Relaxed crystal structures

NaBi(SeO4)2 (C2/m), relaxed in HSE06:
{"group": "C2/m", "cell": {"a": 8.829, "b": 5.745, "c": 7.708, "beta": 91.35}, "sites": [["Na", "2a", 0, 0, 0], ["Bi", "2c", 0, 0, 0.5], ["Se", "4i", 0.3546, 0, 0.2575], ["O", "4i", 0.2535, 0, 0.0828], ["O", "4i", 0.2567, 0, 0.4369], ["O", "8j", 0.0356, 0.2663, 0.7328]]}

NaBiW2O8 (I-4), relaxed in HSE06:
{"group": "I-4", "cell": {"a": 5.291, "c": 11.464}, "sites": [["Na", "2d", 0, 0.5, 0.75], ["Bi", "2b", 0, 0, 0.5], ["W", "2a", 0, 0, 0], ["W", "2c", 0, 0.5, 0.25], ["O", "8g", 0.2385, 0.1561, 0.0826], ["O", "8g", 0.762, 0.3553, 0.1628]]}

NaBiHf2O6 (R3), relaxed in HSE06:
{"group": "R3", "cell": {"a": 5.705, "c": 14.34}, "sites": [["Bi", "3a", 0, 0, 0.282], ["Na", "3a", 0, 0, 0.7661], ["Hf", "3a", 0, 0, -0.0059], ["Hf", "3a", 0, 0, 0.5009], ["O", "9b", 0.1046, 0.3578, 0.0629], ["O", "9b", 0.6595, 0.9109, 0.5713]]}

NaBi2TaO6 (R3), relaxed in HSE06:
{"group": "R3", "cell": {"a": 5.823, "c": 14.88}, "sites": [["Bi", "3a", 0, 0, 0.3], ["Bi", "3a", 0, 0, 0.8063], ["Ta", "3a", 0, 0, 0.0115], ["Na", "3a", 0, 0, 0.5206], ["O", "9b", 0.0788, 0.3243, 0.0694], ["O", "9b", 0.5995, 0.9199, 0.5791]]}

NaBiO2 (C2/c), relaxed in HSE06:
{"group": "C2/c", "cell": {"a": 7.437, "b": 7.383, "c": 5.869, "beta": 128.07}, "sites": [["Bi", "4e", 0, 0.1142, 0.25], ["Na", "4e", 0, 0.6258, 0.25], ["O", "8f", 0.2087, 0.9274, 0.2487]]}

NaBiHf2O6 (Imm2), relaxed in HSE06:
{"group": "Imm2", "cell": {"a": 5.766, "b": 7.955, "c": 5.766}, "sites": [["Bi", "2a", 0, 0, 0.5], ["Na", "2b", 0, 0.5, 0.4453], ["Hf", "4d", 0, 0.2531, -0.0467], ["O", "2a", 0, 0, 0.0412], ["O", "2b", 0, 0.5, 0.8518], ["O", "8e", 0.2638, 0.3104, 0.1838]]}

NaBiHf2O6 (R3), relaxed in HSE06:
{"group": "R3", "cell": {"a": 5.569, "c": 15.459}, "sites": [["Bi", "3a", 0, 0, 0.37], ["Na", "3a", 0, 0, 0.6472], ["Hf", "3a", 0, 0, 0.1645], ["Hf", "3a", 0, 0, 0.8617], ["O", "9b", 0.3117, 0.0515, 0.2571], ["O", "9b", 0.6847, 0.9635, 0.7729]]}

NaBiHf2O6 (Amm2), relaxed in HSE06:
{"group": "Amm2", "cell": {"a": 4.08, "b": 8.226, "c": 8.162}, "sites": [["Na", "2a", 0, 0, 0], ["Bi", "2a", 0, 0, 0.4324], ["Hf", "4e", 0.5, 0.242, 0.7373], ["O", "2b", 0.5, 0, 0.3083], ["O", "2b", 0.5, 0, 0.7086], ["O", "4d", 0, 0.2028, 0.2573], ["O", "4e", 0.5, 0.2134, 0.9949]]}
